Relaxed surfaces of Y3Cu6Sn5 (Immm)

Miller indices refer to the conventional cell with roughly a = 4.3 Å, b = 10.0 Å, c = 12.8 Å. A slab's termination, or an adsorbate's site, needn't be the most stable one. Unless it was free, the lattice is the bulk crystal's, which may come from another functional.

A (130) slab (18 Cu, 15 Sn and 9 Y atoms), relaxed in RPBE with the first 16 atoms held:
42
Lattice="10.493 0 0 2.4854 10.1944 0 0 0 23.0695" pbc="T T F"
Cu 2.84 2.231 10.094
Sn 5.136 4.035 10.313
Cu 7.433 5.838 10.531
Cu 10.874 2.39 11.276
Cu 4.898 9.998 11.276
Sn 8.539 1.176 11.489
Sn 3.165 8.017 11.489
Y 5.287 1.058 11.644
Y 2.281 4.886 11.644
Y 10.273 8.069 11.644
Sn 9.522 4.768 11.8
Sn 6.888 8.121 11.8
Cu 7.187 3.554 12.012
Cu 5.155 6.14 12.012
Cu 0.135 0.106 12.757
Sn 2.431 1.91 12.975
Sn 8.15 6.401 7.953
Sn 11.226 3.13 8.639
Cu 10.179 7.995 8.635
Sn 5.7 10.165 8.639
Sn 7.327 0.321 8.811
Sn 2.047 7.042 8.811
Cu 5.115 1.785 8.883
Cu 2.945 4.546 8.883
Y 8.108 3.36 9.089
Y 5.185 7.081 9.089
Y 0.084 0.066 9.233
Cu 10.319 5.599 9.394
Cu 7.884 8.699 9.394
Cu 4.936 3.877 13.338
Cu 8.092 0.148 13.859
Cu 2.061 7.827 13.859
Y 7.51 5.899 14.038
Y 10.024 2.638 14.127
Y 4.937 9.114 14.127
Cu 4.558 1.572 14.445
Cu 2.607 4.056 14.445
Sn 10.932 5.614 14.502
Sn 8.043 9.291 14.502
Sn 6.967 2.608 14.619
Sn 4.184 6.151 14.619
Cu 10.214 8.023 14.629

A (130) slab (18 Cu, 15 Sn and 9 Y atoms), relaxed in RPBE with the first 26 atoms held:
42
Lattice="10.493 0 0 2.4854 10.1944 0 0 0 23.0695" pbc="T T F"
Sn 6.967 2.608 7.201
Sn 4.184 6.151 7.201
Cu 10.214 8.023 7.191
Sn 10.932 5.614 7.318
Sn 8.043 9.291 7.318
Cu 4.558 1.572 7.374
Cu 2.607 4.056 7.374
Y 10.024 2.638 7.693
Y 4.937 9.114 7.693
Y 7.51 5.899 7.782
Cu 8.092 0.148 7.961
Cu 2.061 7.827 7.961
Cu 4.936 3.877 8.481
Sn 2.431 1.91 8.844
Cu 0.135 0.106 9.063
Cu 7.187 3.554 9.807
Cu 5.155 6.14 9.807
Sn 9.522 4.768 10.02
Sn 6.888 8.121 10.02
Y 5.287 1.058 10.175
Y 2.281 4.886 10.175
Y 10.273 8.069 10.175
Sn 8.539 1.176 10.331
Sn 3.165 8.017 10.331
Cu 10.874 2.39 10.544
Cu 4.898 9.998 10.544
Cu 7.443 5.846 11.193
Sn 5.177 4.067 11.581
Cu 2.794 2.194 11.731
Cu 10.347 5.604 12.418
Cu 7.895 8.726 12.418
Y 0.093 0.073 12.578
Y 8.118 3.371 12.733
Y 5.198 7.088 12.733
Cu 5.102 1.782 12.932
Cu 2.94 4.535 12.932
Sn 7.335 0.334 13.005
Sn 2.062 7.047 13.005
Sn 11.222 3.135 13.192
Cu 10.197 8.01 13.171
Sn 5.703 10.16 13.192
Sn 8.16 6.41 13.804

A (010) slab (12 Cu, 10 Sn and 6 Y atoms), relaxed in RPBE with the first 11 atoms held:
28
Lattice="4.3503 0 0 0 12.9633 0 0 0 23.9144" pbc="T T F"
Y 0 0 11.214
Y 0 4.048 11.214
Sn 2.175 6.482 11.214
Y 0 8.915 11.214
Sn 2.175 2.132 12.701
Sn 2.175 10.831 12.701
Cu 0 6.482 13.174
Cu 2.175 4.837 13.363
Cu 2.175 8.126 13.363
Cu 0 1.644 14.115
Cu 0 11.319 14.115
Sn 0 4.038 7.656
Sn 0 8.925 7.656
Cu 0 1.285 8.547
Cu 0 11.679 8.547
Cu 2.175 0 8.693
Cu 2.175 5.118 8.938
Cu 2.175 7.845 8.938
Cu 0 6.482 9.03
Sn 2.175 2.463 9.464
Sn 2.175 10.5 9.464
Cu 2.175 0 14.298
Sn 0 4.372 15.028
Sn 0 8.592 15.028
Y 2.175 6.482 15.711
Y 2.175 2.349 16.007
Y 2.175 10.615 16.007
Sn 0 0 16.305

A (010) slab (12 Cu, 10 Sn and 6 Y atoms), relaxed in RPBE with the first 16 atoms held:
28
Lattice="4.3503 0 0 0 12.9633 0 0 0 23.9144" pbc="T T F"
Sn 0 4.038 6.406
Sn 0 8.925 6.406
Cu 0 1.285 7.297
Cu 0 11.679 7.297
Cu 2.175 0 7.443
Cu 2.175 5.118 7.687
Cu 2.175 7.845 7.687
Cu 0 6.482 7.78
Sn 2.175 2.463 8.214
Sn 2.175 10.5 8.214
Y 0 0 9.964
Y 0 4.048 9.964
Sn 2.175 6.482 9.964
Y 0 8.915 9.964
Sn 2.175 2.132 11.451
Sn 2.175 10.831 11.451
Cu 0 6.482 11.969
Cu 2.175 4.722 12.074
Cu 2.175 8.242 12.074
Cu 0 1.626 12.817
Cu 0 11.337 12.817
Cu 2.175 0 13.036
Sn 0 4.353 13.775
Sn 0 8.61 13.775
Y 2.175 6.482 14.365
Y 2.175 2.34 14.745
Y 2.175 10.623 14.745
Sn 0 0 15.033

A (010) slab with N added as an adsorbate (24 Cu, 1 N, 20 Sn and 12 Y atoms), relaxed in RPBE with the first 32 atoms held:
57
Lattice="8.7007 0 0 0 12.9633 0 0 0 23.9144" pbc="T T F"
Sn 0 4.038 6.406
Sn 4.35 4.038 6.406
Sn 0 8.925 6.406
Sn 4.35 8.925 6.406
Cu 0 1.285 7.297
Cu 4.35 1.285 7.297
Cu 0 11.679 7.297
Cu 4.35 11.679 7.297
Cu 2.175 0 7.443
Cu 6.526 0 7.443
Cu 2.175 5.118 7.687
Cu 6.526 5.118 7.687
Cu 2.175 7.845 7.687
Cu 6.526 7.845 7.687
Cu 0 6.482 7.78
Cu 4.35 6.482 7.78
Sn 2.175 2.463 8.214
Sn 6.526 2.463 8.214
Sn 2.175 10.5 8.214
Sn 6.526 10.5 8.214
Y 0 0 9.964
Y 4.35 0 9.964
Y 0 4.048 9.964
Y 4.35 4.048 9.964
Sn 2.175 6.482 9.964
Sn 6.526 6.482 9.964
Y 0 8.915 9.964
Y 4.35 8.915 9.964
Sn 2.175 2.132 11.451
Sn 6.526 2.132 11.451
Sn 2.175 10.831 11.451
Sn 6.526 10.831 11.451
Cu 0 6.493 11.853
Cu 4.35 6.473 11.97
Cu 2.225 4.765 12.123
Cu 6.475 4.765 12.123
Cu 2.224 8.197 12.104
Cu 6.477 8.197 12.104
Cu 0 1.38 12.797
Cu 4.35 1.721 12.84
Cu 4.35 11.228 12.836
Cu 0 11.469 12.809
Cu 2.227 12.958 13.044
Cu 6.474 12.958 13.044
Sn 0 4.177 13.469
Sn 0 8.751 13.573
Sn 4.35 8.505 13.843
Sn 4.35 4.443 13.87
Y 1.855 6.415 14.617
Y 6.846 6.415 14.617
Y 2.175 2.335 14.76
Y 6.526 2.335 14.76
Y 2.176 10.608 14.757
Y 6.525 10.608 14.757
Sn 4.35 -0.001 14.99
Sn 0 12.945 15.16
N 0 5.571 15.289

A (010) slab with N added as an adsorbate (24 Cu, 1 N, 20 Sn and 12 Y atoms), relaxed in RPBE with the first 32 atoms held:
57
Lattice="8.7007 0 0 0 12.9633 0 0 0 23.9144" pbc="T T F"
Sn 0 4.038 6.406
Sn 4.35 4.038 6.406
Sn 0 8.925 6.406
Sn 4.35 8.925 6.406
Cu 0 1.285 7.297
Cu 4.35 1.285 7.297
Cu 0 11.679 7.297
Cu 4.35 11.679 7.297
Cu 2.175 0 7.443
Cu 6.526 0 7.443
Cu 2.175 5.118 7.687
Cu 6.526 5.118 7.687
Cu 2.175 7.845 7.687
Cu 6.526 7.845 7.687
Cu 0 6.482 7.78
Cu 4.35 6.482 7.78
Sn 2.175 2.463 8.214
Sn 6.526 2.463 8.214
Sn 2.175 10.5 8.214
Sn 6.526 10.5 8.214
Y 0 0 9.964
Y 4.35 0 9.964
Y 0 4.048 9.964
Y 4.35 4.048 9.964
Sn 2.175 6.482 9.964
Sn 6.526 6.482 9.964
Y 0 8.915 9.964
Y 4.35 8.915 9.964
Sn 2.175 2.132 11.451
Sn 6.526 2.132 11.451
Sn 2.175 10.831 11.451
Sn 6.526 10.831 11.451
Cu 0 6.442 11.901
Cu 4.35 6.532 11.967
Cu 2.225 8.246 12.017
Cu 6.476 8.246 12.017
Cu 2.168 4.717 12.055
Cu 6.532 4.717 12.055
Cu 0 11.478 12.704
Cu 4.35 1.531 12.795
Cu 0 1.608 12.759
Cu 4.35 11.376 12.876
Cu 2.137 12.96 13.127
Cu 6.563 12.96 13.127
Sn 0 8.631 13.535
Sn 4.35 4.397 13.709
Sn 0 4.351 13.76
Sn 4.35 8.712 13.778
Y 2.168 6.529 14.309
Y 6.533 6.529 14.309
Y 2.237 2.422 14.73
Y 6.464 2.422 14.73
Y 1.87 10.687 14.999
Y 6.831 10.687 14.999
Sn 4.35 0.003 15.064
Sn 0 0.287 15.202
N 0 11.218 15.93

A (010) slab (24 Cu, 20 Sn and 12 Y atoms), relaxed in RPBE with the first 32 atoms held:
56
Lattice="8.7007 0 0 0 12.9633 0 0 0 23.9144" pbc="T T F"
Sn 0 4.038 6.406
Sn 4.35 4.038 6.406
Sn 0 8.925 6.406
Sn 4.35 8.925 6.406
Cu 0 1.285 7.297
Cu 4.35 1.285 7.297
Cu 0 11.679 7.297
Cu 4.35 11.679 7.297
Cu 2.175 0 7.443
Cu 6.526 0 7.443
Cu 2.175 5.118 7.687
Cu 6.526 5.118 7.687
Cu 2.175 7.845 7.687
Cu 6.526 7.845 7.687
Cu 0 6.482 7.78
Cu 4.35 6.482 7.78
Sn 2.175 2.463 8.214
Sn 6.526 2.463 8.214
Sn 2.175 10.5 8.214
Sn 6.526 10.5 8.214
Y 0 0 9.964
Y 4.35 0 9.964
Y 0 4.048 9.964
Y 4.35 4.048 9.964
Sn 2.175 6.482 9.964
Sn 6.526 6.482 9.964
Y 0 8.915 9.964
Y 4.35 8.915 9.964
Sn 2.175 2.132 11.451
Sn 6.526 2.132 11.451
Sn 2.175 10.831 11.451
Sn 6.526 10.831 11.451
Cu 0 6.481 11.964
Cu 4.35 6.481 11.961
Cu 2.176 4.715 12.065
Cu 6.525 4.715 12.065
Cu 2.176 8.249 12.064
Cu 6.524 8.249 12.064
Cu 0 1.629 12.813
Cu 4.35 1.62 12.813
Cu 0 11.334 12.813
Cu 4.35 11.345 12.813
Cu 2.166 0 13.033
Cu 6.534 0 13.033
Sn 4.35 4.345 13.768
Sn 0 4.352 13.772
Sn 0 8.612 13.77
Sn 4.35 8.619 13.766
Y 2.181 6.483 14.347
Y 6.52 6.483 14.347
Y 2.176 2.338 14.747
Y 6.524 2.338 14.747
Y 2.176 10.626 14.747
Y 6.524 10.626 14.747
Sn 0 0 15.025
Sn 4.35 0.001 15.03

A (011) slab (6 Cu, 5 Sn and 3 Y atoms), relaxed in RPBE with the first 9 atoms held:
14
Lattice="4.3503 0 0 2.1752 8.2171 0 0 0 22.1081" pbc="T T F"
Sn 4.35 2.706 6.257
Y 2.175 4.938 6.643
Cu 4.35 0.043 6.723
Cu 2.175 1.546 7.219
Sn 4.35 7.066 7.814
Cu 4.35 4.503 8.631
Y 4.35 0.824 9.442
Sn 2.175 3.249 9.447
Cu 2.175 5.916 9.492
Cu 4.353 7.118 10.652
Y 4.35 4.252 11.692
Sn 2.174 1.964 12.061
Sn 2.178 6.462 12.2
Cu 4.349 0.755 12.334

A (011) slab (6 Cu, 5 Sn and 3 Y atoms), relaxed in RPBE with the first 5 atoms held:
14
Lattice="4.3503 0 0 2.1752 8.2171 0 0 0 22.1081" pbc="T T F"
Cu 4.35 0.739 7.281
Sn 2.175 6.448 7.401
Sn 2.175 1.949 7.556
Y 4.35 4.239 7.909
Cu 4.35 7.097 8.956
Cu 2.173 5.882 10.04
Y 4.35 0.798 10.146
Sn 2.175 3.184 10.213
Cu 4.35 4.372 11.064
Sn 4.349 6.995 11.757
Cu 2.173 1.462 12.417
Cu 2.174 8.184 12.861
Y 2.174 4.888 12.973
Sn 4.349 2.631 13.396

A (011) slab with N added as an adsorbate (12 Cu, 1 N, 10 Sn and 6 Y atoms), relaxed in RPBE with the first 18 atoms held:
29
Lattice="2.1752 8.2171 0 -8.7007 0 0 0 0 22.1081" pbc="T T F"
Sn -4.35 2.706 6.257
Sn 0 2.706 6.257
Y -6.526 4.938 6.643
Y -2.175 4.938 6.643
Cu -4.35 0.043 6.723
Cu 0 0.043 6.723
Cu -6.526 1.546 7.219
Cu -2.175 1.546 7.219
Sn -4.35 7.066 7.814
Sn 0 7.066 7.814
Cu -4.35 4.503 8.631
Cu 0 4.503 8.631
Y -4.35 0.824 9.442
Y 0 0.824 9.442
Sn -6.526 3.249 9.447
Sn -2.175 3.249 9.447
Cu -6.526 5.916 9.492
Cu -2.175 5.916 9.492
Cu 0.011 7.016 10.496
Cu -4.442 6.956 10.551
Sn -1.995 1.23 11.865
Y -3.955 4.25 11.94
Y -0.324 4.297 11.877
Sn -2.22 6.97 12.145
Sn -6.601 6.415 12.187
Cu -8.204 0.68 12.384
Sn -6.513 2.533 12.4
Cu -4.383 1.255 12.7
N -2.135 4.95 12.805

A (011) slab with N added as an adsorbate (12 Cu, 1 N, 10 Sn and 6 Y atoms), relaxed in RPBE with the first 10 atoms held:
29
Lattice="2.1752 8.2171 0 -8.7007 0 0 0 0 22.1081" pbc="T T F"
Cu -4.35 0.739 7.281
Cu 0 0.739 7.281
Sn -6.526 6.448 7.401
Sn -2.175 6.448 7.401
Sn -6.526 1.949 7.556
Sn -2.175 1.949 7.556
Y -4.35 4.239 7.909
Y 0 4.239 7.909
Cu -4.35 7.097 8.956
Cu 0 7.097 8.956
Cu -6.423 5.913 10.047
Cu -2.272 5.897 10.024
Y -4.365 0.83 10.123
Y 0.019 0.824 10.13
Sn -6.548 3.216 10.275
Sn -2.147 3.209 10.28
Cu 0.005 4.777 10.695
Cu -4.347 4.417 11.086
Sn -0.008 7.173 11.744
Sn -4.334 6.994 11.79
Cu -6.558 1.48 12.447
Cu -2.085 1.553 12.486
Cu -8.666 0.001 12.801
Cu -4.37 0.023 12.857
Y -6.836 4.795 13.092
Y -1.829 4.787 13.107
Sn -4.345 2.67 13.38
N 0.025 4.229 13.996
Sn 0.013 2.134 14.4

A (011) slab (12 Cu, 10 Sn and 6 Y atoms), relaxed in RPBE with the first 10 atoms held:
28
Lattice="2.1752 8.2171 0 -8.7007 0 0 0 0 22.1081" pbc="T T F"
Cu -4.35 0.739 7.281
Cu 0 0.739 7.281
Sn -6.526 6.448 7.401
Sn -2.175 6.448 7.401
Sn -6.526 1.949 7.556
Sn -2.175 1.949 7.556
Y -4.35 4.239 7.909
Y 0 4.239 7.909
Cu -4.35 7.097 8.956
Cu 0 7.097 8.956
Cu -6.525 5.868 10.032
Cu -2.175 5.869 10.033
Y -4.35 0.78 10.147
Y 0.001 0.78 10.144
Sn -6.526 3.177 10.21
Sn -2.173 3.176 10.211
Cu -4.35 4.374 11.046
Cu 0 4.386 11.035
Sn -4.346 6.983 11.759
Sn 0.003 6.985 11.763
Cu -6.525 1.445 12.417
Cu -2.174 1.446 12.416
Cu -6.523 8.163 12.853
Cu -2.174 8.166 12.857
Y -6.525 4.866 12.96
Y -2.174 4.866 12.961
Sn -4.35 2.619 13.368
Sn 0 2.62 13.359

A (011) slab (12 Cu, 10 Sn and 6 Y atoms), relaxed in RPBE with the first 18 atoms held:
28
Lattice="2.1752 8.2171 0 -8.7007 0 0 0 0 22.1081" pbc="T T F"
Sn -4.35 2.706 6.257
Sn 0 2.706 6.257
Y -6.526 4.938 6.643
Y -2.175 4.938 6.643
Cu -4.35 0.043 6.723
Cu 0 0.043 6.723
Cu -6.526 1.546 7.219
Cu -2.175 1.546 7.219
Sn -4.35 7.066 7.814
Sn 0 7.066 7.814
Cu -4.35 4.503 8.631
Cu 0 4.503 8.631
Y -4.35 0.824 9.442
Y 0 0.824 9.442
Sn -6.526 3.249 9.447
Sn -2.175 3.249 9.447
Cu -6.526 5.916 9.492
Cu -2.175 5.916 9.492
Cu -4.375 7.098 10.62
Cu 0.01 7.177 10.628
Y -4.256 4.272 11.687
Y -0.078 4.326 11.66
Sn -2.14 1.765 11.941
Sn -6.538 2.251 12.231
Sn -6.539 6.471 12.198
Sn -2.177 6.569 12.187
Cu 0.16 0.766 12.342
Cu -4.463 0.863 12.361

A (011) slab (12 Cu, 10 Sn and 6 Y atoms), relaxed in RPBE with the first 14 atoms held:
28
Lattice="4.3503 0 0 2.1752 8.2171 0 0 0 30.076" pbc="T T F"
Cu 4.35 7.097 11.902
Sn 2.175 1.421 13.042
Y 4.35 4.017 13.18
Sn 2.175 6.612 13.318
Cu 4.35 0.936 14.458
Cu 2.175 2.117 15.618
Sn 2.175 4.785 15.663
Y 4.35 7.21 15.668
Cu 4.35 3.53 16.479
Sn 4.35 0.912 17.164
Cu 2.175 6.511 17.849
Y 2.175 2.832 18.66
Sn 4.35 5.257 18.665
Cu 4.35 7.925 18.71
Sn 4.35 2.753 7.543
Y 2.175 4.971 7.9
Cu 4.35 0.1 8.004
Cu 2.175 1.589 8.528
Sn 4.35 7.074 9.031
Cu 4.35 4.495 9.935
Y 4.35 0.861 10.717
Sn 2.175 3.27 10.733
Cu 2.175 5.949 10.763
Y 2.175 6.807 20.715
Cu 4.35 2.061 21.151
Sn 2.175 0.695 21.293
Cu 2.175 3.351 21.544
Sn 4.35 4.701 21.669

A (011) slab (12 Cu, 10 Sn and 6 Y atoms), relaxed in RPBE with the first 14 atoms held:
28
Lattice="4.3503 0 0 2.1752 8.2171 0 0 0 30.076" pbc="T T F"
Sn 4.35 2.753 6.293
Y 2.175 4.971 6.65
Cu 4.35 0.1 6.754
Cu 2.175 1.589 7.278
Sn 4.35 7.074 7.781
Cu 4.35 4.495 8.685
Y 4.35 0.861 9.467
Sn 2.175 3.27 9.483
Cu 2.175 5.949 9.513
Cu 4.35 7.097 10.652
Sn 2.175 1.421 11.792
Y 4.35 4.017 11.93
Sn 2.175 6.612 12.068
Cu 4.35 0.936 13.208
Cu 2.176 2.036 14.417
Sn 2.176 4.722 14.365
Y 4.35 7.171 14.416
Cu 4.351 3.469 15.215
Sn 4.35 0.912 16.011
Cu 2.175 6.455 16.408
Sn 4.35 5.305 17.407
Cu 4.351 8.047 17.372
Y 2.176 2.953 17.476
Y 2.175 6.911 19.332
Cu 4.351 2.149 19.902
Sn 2.176 0.765 20.023
Cu 2.174 3.437 20.327
Sn 4.349 4.81 20.404

A (011) slab (12 Cu, 10 Sn and 6 Y atoms), relaxed in RPBE with the first 14 atoms held:
28
Lattice="4.3503 0 0 2.1752 8.2171 0 0 0 30.076" pbc="T T F"
Sn 4.35 4.701 7.157
Cu 2.175 3.351 7.282
Sn 2.175 0.695 7.533
Cu 4.35 2.061 7.675
Y 2.175 6.807 8.111
Cu 4.35 7.925 10.116
Y 2.175 2.832 10.166
Sn 4.35 5.257 10.161
Cu 2.175 6.511 10.977
Sn 4.35 0.912 11.662
Cu 4.35 3.53 12.347
Cu 2.175 2.117 13.208
Sn 2.175 4.785 13.163
Y 4.35 7.21 13.158
Cu 4.35 0.946 14.373
Sn 2.175 6.638 15.537
Y 4.35 3.976 15.57
Sn 2.175 1.327 15.81
Cu 4.35 7.013 17.08
Y 4.35 0.866 18.149
Sn 2.175 3.28 18.061
Cu 2.175 5.957 18.099
Cu 4.35 4.537 18.845
Sn 4.35 7.083 19.892
Cu 2.175 1.616 20.293
Cu 4.35 0.117 20.861
Y 2.175 4.963 20.931
Sn 4.35 2.769 21.271

A (011) slab with H added as an adsorbate (24 Cu, 1 H, 20 Sn and 12 Y atoms), relaxed in RPBE with the first 28 atoms held:
57
Lattice="2.1752 8.2171 0 -8.7007 0 0 0 0 30.076" pbc="T T F"
Sn -4.35 4.701 7.157
Sn 0 4.701 7.157
Cu -6.526 3.351 7.282
Cu -2.175 3.351 7.282
Sn -6.526 0.695 7.533
Sn -2.175 0.695 7.533
Cu -4.35 2.061 7.675
Cu 0 2.061 7.675
Y -6.526 6.807 8.111
Y -2.175 6.807 8.111
Cu -4.35 7.925 10.116
Cu 0 7.925 10.116
Y -6.526 2.832 10.166
Y -2.175 2.832 10.166
Sn -4.35 5.257 10.161
Sn 0 5.257 10.161
Cu -6.526 6.511 10.977
Cu -2.175 6.511 10.977
Sn -4.35 0.912 11.662
Sn 0 0.912 11.662
Cu -4.35 3.53 12.347
Cu 0 3.53 12.347
Cu -6.526 2.117 13.208
Cu -2.175 2.117 13.208
Sn -6.526 4.785 13.163
Sn -2.175 4.785 13.163
Y -4.35 7.21 13.158
Y 0 7.21 13.158
Cu -4.346 0.956 14.358
Cu -0.004 0.961 14.385
Sn -6.518 6.627 15.49
Sn -2.174 6.64 15.517
Y -4.35 3.987 15.592
Y 0.003 3.982 15.605
Sn -6.505 1.317 15.803
Sn -2.192 1.354 15.811
Cu -4.35 6.984 17
Cu 0.01 7.009 16.973
Cu -6.53 5.914 18.04
Y 0.002 0.834 18.09
Sn -6.507 3.236 18.071
Cu -2.162 5.922 18.088
Y -4.347 0.8 18.186
Sn -2.186 3.229 18.165
Cu -4.348 4.52 18.822
Cu 0.006 4.462 18.845
Sn 0.046 7.03 19.713
Sn -4.386 7.066 19.747
Cu -2.172 1.488 20.309
Cu -6.53 1.562 20.296
Cu -0.001 0.082 20.82
Y -6.511 4.921 20.893
Y -2.179 5.074 21.022
Cu -2.156 8.154 21.06
Sn -4.325 2.686 21.224
Sn -0.024 2.744 21.243
H -2.169 6.941 22.178

A (011) slab with H added as an adsorbate (24 Cu, 1 H, 20 Sn and 12 Y atoms), relaxed in RPBE with the first 28 atoms held:
57
Lattice="2.1752 8.2171 0 -8.7007 0 0 0 0 30.076" pbc="T T F"
Sn -4.35 4.701 7.157
Sn 0 4.701 7.157
Cu -6.526 3.351 7.282
Cu -2.175 3.351 7.282
Sn -6.526 0.695 7.533
Sn -2.175 0.695 7.533
Cu -4.35 2.061 7.675
Cu 0 2.061 7.675
Y -6.526 6.807 8.111
Y -2.175 6.807 8.111
Cu -4.35 7.925 10.116
Cu 0 7.925 10.116
Y -6.526 2.832 10.166
Y -2.175 2.832 10.166
Sn -4.35 5.257 10.161
Sn 0 5.257 10.161
Cu -6.526 6.511 10.977
Cu -2.175 6.511 10.977
Sn -4.35 0.912 11.662
Sn 0 0.912 11.662
Cu -4.35 3.53 12.347
Cu 0 3.53 12.347
Cu -6.526 2.117 13.208
Cu -2.175 2.117 13.208
Sn -6.526 4.785 13.163
Sn -2.175 4.785 13.163
Y -4.35 7.21 13.158
Y 0 7.21 13.158
Cu -4.357 0.949 14.373
Cu 0.007 0.944 14.375
Sn -6.46 6.628 15.53
Sn -2.23 6.636 15.524
Y -4.343 3.984 15.571
Y -0.004 4.012 15.619
Sn -6.522 1.331 15.803
Sn -2.176 1.383 15.78
Cu 0.003 7.041 16.885
Cu -4.343 6.979 17.171
Y 0.018 0.847 18.041
Y -4.363 0.844 18.087
Sn -6.485 3.285 18.131
Sn -2.21 3.275 18.13
Cu -2.131 5.938 18.083
Cu -6.563 5.961 18.106
Cu 0.003 4.475 18.842
Cu -4.347 4.66 18.795
Sn -0.019 7.097 19.608
Sn -4.303 7.013 20.035
Cu -6.457 1.541 20.267
Cu -2.21 1.552 20.266
Cu 2.151 8.201 20.727
Cu -4.308 0.136 20.808
Sn 0.016 2.608 21.07
Sn -4.335 2.873 21.138
Y -6.792 5.027 21.103
Y -1.888 5.022 21.114
H 0.01 5.405 22.21

A (011) slab with CO added as an adsorbate (1 C, 24 Cu, 1 O, 20 Sn and 12 Y atoms), relaxed in RPBE with the first 28 atoms held:
58
Lattice="2.1752 8.2171 0 -8.7007 0 0 0 0 30.076" pbc="T T F"
Sn -4.35 4.701 7.157
Sn 0 4.701 7.157
Cu -6.526 3.351 7.282
Cu -2.175 3.351 7.282
Sn -6.526 0.695 7.533
Sn -2.175 0.695 7.533
Cu -4.35 2.061 7.675
Cu 0 2.061 7.675
Y -6.526 6.807 8.111
Y -2.175 6.807 8.111
Cu -4.35 7.925 10.116
Cu 0 7.925 10.116
Y -6.526 2.832 10.166
Y -2.175 2.832 10.166
Sn -4.35 5.257 10.161
Sn 0 5.257 10.161
Cu -6.526 6.511 10.977
Cu -2.175 6.511 10.977
Sn -4.35 0.912 11.662
Sn 0 0.912 11.662
Cu -4.35 3.53 12.347
Cu 0 3.53 12.347
Cu -6.526 2.117 13.208
Cu -2.175 2.117 13.208
Sn -6.526 4.785 13.163
Sn -2.175 4.785 13.163
Y -4.35 7.21 13.158
Y 0 7.21 13.158
Cu -4.356 0.946 14.366
Cu 0.001 0.944 14.377
Sn -6.488 6.633 15.532
Sn -2.202 6.649 15.53
Y -4.34 3.983 15.577
Y -0.004 3.982 15.56
Sn -6.521 1.325 15.8
Sn -2.183 1.362 15.791
Cu 0.003 7.029 16.958
Cu -4.344 6.994 17.126
Y -4.361 0.876 18.104
Y 0.013 0.861 18.066
Sn -6.5 3.316 18.097
Sn -2.193 3.295 18.135
Cu -6.556 5.997 18.115
Cu -2.142 5.971 18.097
Cu 0 4.566 18.713
Cu -4.345 4.666 18.776
Sn -0.013 7.11 19.718
Sn -4.346 7.1 19.938
Cu -6.49 1.626 20.254
Cu -2.205 1.594 20.284
Cu -0.025 0.065 20.798
Cu -4.347 0.181 20.804
Y -6.656 5.038 21.048
Sn -0.002 2.721 21.053
Y -2.086 5.069 21.064
Sn -4.342 2.853 21.188
C 0.173 5.51 22.448
O -0.842 5.688 23.089
